Relaxed structures from a DFT study of Te on As's site at the Ga core of the 90° Shockley partial in GaAs (F-43m)

They can include metastable forms and reference structures, such as a clean host or a free molecule. Learned potentials proposed many of the starting structures, and made any amorphous part.

The defect in the dipole's cell (As287Ga288Te, net moment 1 μB), relaxed in r2SCAN:
576
Lattice="19.6274 -19.6999 0.0151 21.968 19.6999 -0.0305 0 0 16.0337" pbc="T T T"
As 20.436 -16.825 0.027
Ga 22.722 -15.994 0.02
As 15.681 -13.534 0.019
As 22.625 -13.537 0.013
Ga 18 -12.712 0.018
As 10.981 -10.259 0.025
As 17.968 -10.251 0.011
Ga 20.287 -9.435 0.007
As 20.321 -6.975 0.004
Ga 22.639 -6.152 -0.003
Ga 29.506 -6.197 0.007
Ga 8.592 -6.128 0.02
Ga 15.701 -6.144 0.003
As 36.226 -3.787 -0.01
As 8.497 -3.668 0.018
As 29.562 -3.743 -0.005
Ga 3.808 -2.868 0.025
Ga 18.19 -2.867 -0.002
As 35.449 2.822 0.015
As 21.15 2.877 -0.011
Ga 23.482 3.71 -0.014
Ga 37.759 3.706 0.003
As 30.605 6.098 0.023
As 16.721 6.205 -0.005
As 23.587 6.165 -0.007
Ga 32.942 6.95 0.003
Ga 19.015 7.006 -0.008
Ga 25.918 6.973 -0.002
As 19.026 9.449 -0.001
As 25.948 9.435 -0.002
Ga 14.432 10.217 0.015
Ga 21.325 10.269 -0.006
Ga 28.274 10.254 0.009
As 21.281 12.72 -0.003
As 28.244 12.72 -0.004
Ga 16.688 13.475 -0.01
Ga 23.583 13.542 -0.006
As 23.474 15.995 -0.007
Ga 18.849 16.802 -0.009
As 3.469 -0.416 0.101
Ga 1.132 0.418 0.056
Ga 7.899 0.415 0.063
Ga 30.598 3.609 0.065
As 14.404 12.651 0.054
Ga 31.876 -3.015 0.185
Ga 13.974 0.647 0.214
As 32.436 -0.626 0.681
Ga 11.676 0.726 1.051
As 12.234 -3.601 1.849
As 34.71 -0.611 1.765
Ga 12.176 -6.088 1.941
As 28.773 -0.475 1.917
Ga 24.33 0.426 1.922
As 10.978 2.957 1.872
Ga 13.224 3.843 1.942
Ga 8.702 7.015 1.941
As 16.983 -16.819 2.029
Ga 19.285 -15.987 2.029
As 19.169 -13.534 2.02
As 26.045 -13.502 1.99
Ga 14.47 -12.753 2.024
Ga 21.473 -12.716 2.014
As 14.466 -10.268 2.015
As 21.438 -10.26 2.008
As 28.306 -10.256 1.984
Ga 30.615 -9.504 1.994
Ga 9.816 -9.406 2.033
Ga 16.799 -9.439 2.017
Ga 23.739 -9.433 2.005
As 30.604 -7.08 1.998
As 16.838 -6.968 2.019
As 23.766 -6.981 2
As 9.822 -6.913 2.019
Ga 19.176 -6.155 2.01
Ga 26.071 -6.173 1.992
As 5.02 -3.677 2.036
As 19.305 -3.693 2.011
As 26.162 -3.718 1.985
Ga 35.104 -3.028 2.011
Ga 21.643 -2.857 1.993
Ga 28.468 -2.932 1.993
Ga 14.684 -2.822 1.987
As 15.229 -0.399 2.031
As 21.974 -0.409 1.977
Ga 17.526 0.426 2.015
Ga 39.27 0.426 2
As 4.239 2.871 2.009
As 17.729 2.882 1.996
As 24.642 2.872 1.979
Ga 34.156 3.562 2.014
Ga 20.035 3.709 1.997
Ga 27.017 3.663 1.987
Ga 6.487 3.76 1.961
As 27.091 6.133 1.995
As 34.101 6.067 2
As 20.133 6.164 1.998
As 13.277 6.255 1.992
Ga 29.44 6.935 2.033
Ga 15.584 6.999 2
Ga 22.444 6.99 1.999
As 15.583 9.43 2.017
As 22.474 9.447 2.002
As 29.461 9.423 2.013
Ga 17.873 10.253 2.006
Ga 24.789 10.268 2.002
As 17.828 12.698 2.009
As 24.759 12.729 2.002
Ga 20.114 13.528 2.001
Ga 27.076 13.561 2.004
As 20.001 15.979 1.997
Ga 22.28 16.816 1.994
As 21.961 19.272 2.005
Ga 32.89 -6.301 2.101
Ga 7.334 -2.801 2.055
Ga 4.657 0.424 2.086
As 31.707 2.764 2.119
As 32.853 -3.875 2.211
As 7.047 -0.344 2.213
Ga 31.027 0.382 2.395
Te 11.747 -0.377 3.614
Ga 11.11 -2.986 3.937
As 38.071 -0.431 3.941
Ga 27.651 0.394 3.891
Ga 35.68 0.402 3.93
Ga 9.854 3.8 3.926
As 9.85 6.23 3.933
As 20.439 -16.826 4.032
Ga 22.728 -15.996 4.031
As 15.674 -13.549 4.024
As 22.617 -13.546 4.019
Ga 17.995 -12.723 4.021
Ga 24.905 -12.721 4.009
As 10.981 -10.271 4.031
As 17.968 -10.263 4.017
As 24.862 -10.276 4.006
Ga 27.157 -9.478 3.993
Ga 13.304 -9.402 4.012
Ga 20.287 -9.444 4.012
As 20.324 -6.986 4.008
As 27.154 -7.046 3.997
As 13.321 -6.91 3.989
Ga 29.463 -6.334 4
Ga 22.637 -6.155 4.001
Ga 8.653 -6.055 4.036
Ga 15.678 -6.12 4.021
As 29.454 -3.921 3.981
As 36.22 -3.757 4.045
As 22.755 -3.7 3.994
As 15.784 -3.648 4.028
As 8.64 -3.546 4.044
Ga 3.778 -2.879 4.029
Ga 25.07 -2.876 3.985
Ga 18.169 -2.847 4.013
As 3.443 -0.424 4.031
As 25.346 -0.424 3.962
Ga 1.12 0.418 4.016
Ga 20.879 0.425 4.013
As 28.152 2.821 4.014
As 14.307 2.938 3.952
As 21.162 2.876 3.997
As 35.413 2.85 4.006
As 7.571 3.002 3.993
Ga 16.616 3.718 3.998
Ga 23.496 3.702 3.989
Ga 37.749 3.691 3.993
As 16.693 6.164 4.007
As 23.599 6.163 3.997
Ga 32.942 6.933 4.013
Ga 12.139 7.022 3.996
Ga 18.994 6.98 4.003
Ga 25.931 6.979 3.998
As 12.129 9.445 4.002
As 19.012 9.429 4.007
As 25.967 9.448 4.002
Ga 14.439 10.2 4.03
Ga 21.312 10.257 4.006
Ga 28.297 10.28 4.012
As 21.269 12.71 4.006
As 28.29 12.763 4.005
Ga 16.681 13.495 4.022
Ga 23.57 13.532 4.003
As 23.452 15.985 3.999
Ga 18.84 16.818 3.995
As 18.526 -0.402 4.066
Ga 14.247 0.495 4.051
Ga 30.574 3.608 4.116
As 30.596 6.094 4.064
As 14.418 12.625 4.069
Ga 31.669 -3.049 4.209
Ga 8.025 0.616 4.312
As 31.145 -0.643 4.685
Ga 10.191 0.661 5.484
As 28.858 -0.634 5.744
As 10.95 2.954 5.917
As 16.955 -16.828 6.033
Ga 19.265 -16.001 6.032
As 19.157 -13.544 6.029
As 26.043 -13.505 6.026
Ga 14.506 -12.713 6.029
Ga 21.463 -12.726 6.024
As 21.427 -10.27 6.019
As 28.306 -10.264 5.995
As 14.484 -10.243 6.013
Ga 30.607 -9.481 6.021
Ga 9.817 -9.413 6.038
Ga 16.813 -9.43 6.019
Ga 23.727 -9.446 6.008
As 30.596 -7.057 6.028
As 16.852 -6.967 6.011
As 23.748 -6.997 6.007
As 9.823 -6.92 6.039
Ga 19.186 -6.154 6.01
Ga 26.053 -6.206 6.002
Ga 12.173 -6.088 6.024
As 26.116 -3.76 5.996
As 4.987 -3.71 6.026
As 19.315 -3.698 6.005
As 12.229 -3.595 6.035
Ga 28.417 -3.036 5.968
Ga 21.653 -2.864 6.002
Ga 35.054 -2.92 6.033
Ga 7.285 -2.824 6.046
Ga 14.648 -2.785 6.045
As 34.747 -0.463 5.98
As 21.987 -0.417 6.008
Ga 24.308 0.435 5.987
Ga 39.231 0.413 5.965
As 4.233 2.875 6.023
As 17.707 2.874 6.008
As 24.626 2.88 6.001
Ga 13.249 3.733 5.987
Ga 20.027 3.695 6
Ga 26.986 3.69 5.994
Ga 34.233 3.677 6.048
Ga 6.494 3.758 6.028
As 34.154 6.144 6.018
As 13.26 6.176 5.989
As 20.128 6.153 6.006
As 27.081 6.152 6.01
Ga 8.707 7 5.958
Ga 15.56 6.973 6.015
Ga 22.441 6.977 6.002
Ga 29.426 6.961 6.047
As 15.574 9.411 6.034
As 22.469 9.434 6.007
As 29.456 9.439 6.025
Ga 17.867 10.238 6.013
Ga 24.784 10.252 6.007
As 17.829 12.683 6.018
As 24.746 12.71 6.005
Ga 20.11 13.535 6.008
Ga 27.06 13.535 6.006
As 19.998 15.991 6.004
Ga 22.279 16.826 6.002
As 21.966 19.284 5.984
Ga 32.892 -6.284 6.079
As 32.848 -3.86 6.149
As 6.734 -0.413 6.119
Ga 4.454 0.412 6.071
Ga 17.355 0.428 6.074
As 31.899 2.828 6.125
As 14.955 -0.331 6.21
Ga 32.467 0.431 6.41
As 10.174 -0.407 7.715
Ga 10.802 -2.801 7.935
As 25.504 -0.425 7.926
Ga 27.902 0.407 7.879
Ga 9.87 3.79 7.94
As 20.427 -16.828 8.039
Ga 22.715 -15.998 8.035
As 15.678 -13.54 8.038
As 22.619 -13.543 8.028
Ga 17.996 -12.716 8.036
Ga 24.899 -12.683 8.018
As 10.982 -10.264 8.047
As 17.966 -10.253 8.029
As 24.869 -10.243 8.014
Ga 13.314 -9.432 8.024
Ga 20.285 -9.437 8.023
Ga 27.172 -9.449 7.999
As 13.357 -6.958 8.004
As 20.32 -6.977 8.02
As 27.182 -7.008 8.008
Ga 22.637 -6.154 8.014
Ga 29.482 -6.224 8.026
Ga 8.589 -6.133 8.043
Ga 15.702 -6.143 8.017
As 29.516 -3.785 8.01
As 36.204 -3.762 8.026
As 15.826 -3.683 8.009
As 22.76 -3.694 8.01
Ga 3.799 -2.87 8.043
Ga 18.191 -2.868 8.012
Ga 25.082 -2.865 8
As 18.547 -0.424 8.017
As 38.197 -0.433 7.998
Ga 20.867 0.425 7.996
Ga 35.87 0.355 7.999
As 28.192 2.848 7.973
As 35.439 2.814 8.033
As 7.632 2.882 8.007
As 21.15 2.874 8.008
As 14.373 3.008 8.012
Ga 23.483 3.707 8.004
Ga 37.744 3.698 8.021
Ga 16.656 3.763 8.014
As 30.605 6.097 8.045
As 9.84 6.218 7.962
As 16.715 6.195 8.018
As 23.587 6.162 8.011
Ga 32.944 6.943 8.027
Ga 12.139 6.993 7.992
Ga 19.01 7.001 8.011
Ga 25.918 6.97 8.016
As 12.133 9.42 7.998
As 19.022 9.446 8.017
As 25.948 9.432 8.016
Ga 14.429 10.222 8.037
Ga 21.321 10.268 8.011
Ga 28.273 10.25 8.03
As 21.276 12.721 8.011
As 28.242 12.716 8.018
Ga 16.674 13.498 8.015
Ga 23.578 13.541 8.01
As 23.467 15.995 8.005
Ga 18.832 16.809 8.009
As 8.493 -3.674 8.05
As 3.44 -0.419 8.108
Ga 1.101 0.413 8.051
Ga 7.878 0.4 8.105
Ga 30.598 3.609 8.09
As 14.396 12.657 8.076
Ga 31.802 -3.008 8.178
Ga 13.883 0.633 8.289
As 32.288 -0.657 8.582
Ga 11.648 0.62 9.342
As 12.241 -3.575 9.878
As 34.679 -0.523 9.927
Ga 24.336 0.424 9.941
As 10.976 2.941 9.917
As 16.978 -16.824 10.044
Ga 19.277 -15.99 10.044
As 19.168 -13.536 10.036
As 26.044 -13.503 10.006
Ga 14.47 -12.755 10.044
Ga 21.471 -12.717 10.03
As 14.467 -10.27 10.035
As 21.435 -10.262 10.025
As 28.306 -10.252 10.001
Ga 30.616 -9.496 10.012
Ga 16.799 -9.437 10.035
Ga 23.736 -9.435 10.022
As 30.607 -7.073 10.015
As 16.838 -6.966 10.036
As 23.761 -6.984 10.018
As 9.826 -6.904 10.041
Ga 19.176 -6.154 10.027
Ga 26.066 -6.177 10.01
Ga 12.175 -6.061 9.967
As 19.304 -3.693 10.028
As 26.154 -3.723 10.007
Ga 21.643 -2.858 10.011
Ga 28.457 -2.936 10.013
Ga 35.102 -2.921 10.041
Ga 14.683 -2.806 9.994
As 28.752 -0.479 9.96
As 21.979 -0.411 9.994
Ga 17.506 0.418 10.04
Ga 39.277 0.42 10.011
As 4.235 2.873 10.024
As 17.725 2.874 10.016
As 24.645 2.871 9.996
Ga 34.169 3.549 10.044
Ga 20.03 3.705 10.014
Ga 27.02 3.662 10.005
Ga 6.486 3.759 9.982
Ga 13.217 3.834 9.985
As 27.094 6.134 10.013
As 34.104 6.059 10.024
As 13.274 6.249 10.014
As 20.132 6.159 10.015
Ga 8.7 7.02 9.963
Ga 15.579 6.998 10.022
Ga 22.441 6.989 10.015
As 15.581 9.431 10.035
As 22.472 9.446 10.017
As 29.464 9.425 10.033
Ga 17.87 10.255 10.021
Ga 24.787 10.269 10.019
As 17.826 12.7 10.022
As 24.757 12.73 10.017
Ga 20.111 13.531 10.016
Ga 27.074 13.564 10.025
As 19.998 15.979 10.009
Ga 22.276 16.816 10.007
As 21.965 19.272 10.014
Ga 9.817 -9.399 10.052
Ga 32.886 -6.258 10.116
As 5.018 -3.675 10.053
Ga 7.333 -2.797 10.096
As 15.215 -0.396 10.065
Ga 4.63 0.424 10.096
As 31.717 2.747 10.133
Ga 29.443 6.935 10.055
As 32.856 -3.832 10.201
As 7.007 -0.345 10.238
Ga 31.025 0.36 10.377
As 11.769 -0.364 11.654
Ga 11.185 -2.752 11.934
Ga 27.637 0.398 11.919
Ga 35.822 0.401 11.909
Ga 9.856 3.812 11.943
As 20.436 -16.825 12.047
Ga 22.725 -15.994 12.046
As 15.685 -13.543 12.042
As 22.617 -13.544 12.035
Ga 18.001 -12.717 12.039
Ga 24.906 -12.719 12.025
As 10.982 -10.268 12.049
As 17.972 -10.257 12.034
As 24.863 -10.274 12.022
Ga 27.157 -9.471 12.008
Ga 13.304 -9.396 12.027
Ga 20.289 -9.441 12.029
As 20.324 -6.983 12.026
As 27.156 -7.041 12.014
As 13.323 -6.904 12.004
Ga 29.465 -6.325 12.015
Ga 22.636 -6.154 12.021
Ga 15.678 -6.112 12.037
Ga 8.669 -6.006 12.05
As 29.463 -3.914 11.999
As 22.753 -3.7 12.015
As 36.234 -3.75 12.041
As 15.778 -3.644 12.042
Ga 3.776 -2.879 12.045
Ga 25.068 -2.878 12.008
Ga 18.162 -2.848 12.029
As 3.439 -0.424 12.05
As 25.338 -0.426 11.988
As 38.179 -0.427 12.009
Ga 1.123 0.42 12.03
Ga 20.88 0.425 12.027
As 28.153 2.821 12.033
As 35.438 2.845 12.037
As 14.294 2.878 11.967
As 21.164 2.875 12.012
As 7.573 3.006 12.009
Ga 16.59 3.695 12.011
Ga 23.497 3.705 12.004
Ga 37.756 3.699 12.014
As 16.686 6.147 12.021
As 9.848 6.241 11.956
As 23.601 6.166 12.012
Ga 32.945 6.935 12.029
Ga 12.138 7.03 12.014
Ga 18.986 6.972 12.017
Ga 25.933 6.986 12.013
As 19.011 9.422 12.019
As 12.131 9.453 12.019
As 25.972 9.456 12.017
Ga 14.438 10.216 12.044
Ga 21.309 10.255 12.021
Ga 28.303 10.296 12.028
As 21.269 12.708 12.02
As 28.305 12.783 12.021
Ga 16.686 13.506 12.033
Ga 23.569 13.532 12.018
As 23.451 15.985 12.013
Ga 18.858 16.821 12.016
As 8.697 -3.495 12.056
As 18.533 -0.406 12.078
Ga 14.065 0.408 12.052
Ga 30.584 3.588 12.128
As 30.602 6.083 12.083
As 14.419 12.643 12.077
Ga 31.68 -3.036 12.212
Ga 8.053 0.616 12.303
As 31.176 -0.634 12.724
Ga 10.297 0.605 13.31
As 28.874 -0.62 13.76
As 34.828 -0.463 13.947
As 10.945 2.922 13.919
As 19.164 -13.538 14.047
As 26.044 -13.499 14.042
Ga 14.51 -12.709 14.042
Ga 21.469 -12.721 14.042
As 21.431 -10.265 14.036
As 28.308 -10.25 14.012
As 14.486 -10.24 14.027
Ga 30.61 -9.471 14.038
Ga 9.818 -9.401 14.05
Ga 16.815 -9.426 14.036
Ga 23.732 -9.441 14.025
As 16.851 -6.964 14.028
As 23.755 -6.992 14.026
As 30.605 -7.045 14.043
As 9.827 -6.907 14.049
Ga 19.184 -6.153 14.029
Ga 26.06 -6.199 14.02
Ga 12.172 -6.06 14.027
As 26.131 -3.754 14.017
As 4.996 -3.701 14.039
As 19.311 -3.697 14.022
As 12.23 -3.568 14.025
Ga 28.432 -3.019 13.983
Ga 21.648 -2.863 14.021
Ga 35.087 -2.925 14.032
Ga 7.298 -2.809 14.035
As 21.982 -0.417 14.026
Ga 24.298 0.439 14.006
Ga 39.313 0.423 14
As 4.231 2.878 14.038
As 17.71 2.873 14.018
As 24.625 2.883 14.017
Ga 13.234 3.727 13.973
Ga 20.028 3.696 14.012
Ga 26.985 3.696 14.007
Ga 6.492 3.762 14.037
As 34.158 6.149 14.035
As 13.26 6.173 14
As 20.129 6.155 14.02
As 27.081 6.158 14.025
Ga 8.705 7.015 13.972
Ga 15.559 6.973 14.024
Ga 22.442 6.98 14.016
As 15.575 9.412 14.044
As 22.471 9.437 14.022
As 29.459 9.443 14.038
Ga 17.869 10.234 14.024
Ga 24.786 10.256 14.021
As 17.836 12.677 14.024
As 24.75 12.715 14.02
Ga 20.117 13.53 14.026
Ga 27.064 13.544 14.017
As 20.01 15.983 14.021
Ga 22.29 16.823 14.023
As 22.02 19.285 14.024
As 16.969 -16.825 14.055
Ga 19.273 -15.995 14.053
Ga 32.902 -6.273 14.094
Ga 14.642 -2.786 14.069
As 6.748 -0.397 14.119
Ga 4.466 0.416 14.084
Ga 17.354 0.428 14.073
As 31.92 2.814 14.15
Ga 34.25 3.684 14.056
Ga 29.428 6.962 14.057
As 32.871 -3.843 14.157
As 14.967 -0.336 14.184
Ga 32.582 0.428 14.42
As 10.167 -0.41 15.604
Ga 10.807 -2.792 15.926
As 25.497 -0.421 15.942
Ga 27.892 0.414 15.885
Ga 35.934 0.381 15.926
Ga 9.867 3.798 15.923
Ga 24.904 -12.675 16.034
As 24.878 -10.233 16.032
Ga 13.314 -9.43 16.035
Ga 27.182 -9.434 16.017
As 13.355 -6.956 16.005
As 27.201 -6.988 16.026
As 15.825 -3.683 16.03
As 22.761 -3.693 16.026
Ga 25.082 -2.862 16.014
As 18.546 -0.422 16.023
As 38.237 -0.435 16.01
Ga 20.864 0.428 16.011
As 7.631 2.891 16.018
As 28.19 2.853 15.987
As 14.388 3.032 16.006
Ga 16.672 3.775 16.021
As 9.841 6.224 15.97
Ga 12.141 6.994 15.999
As 12.135 9.421 16.011
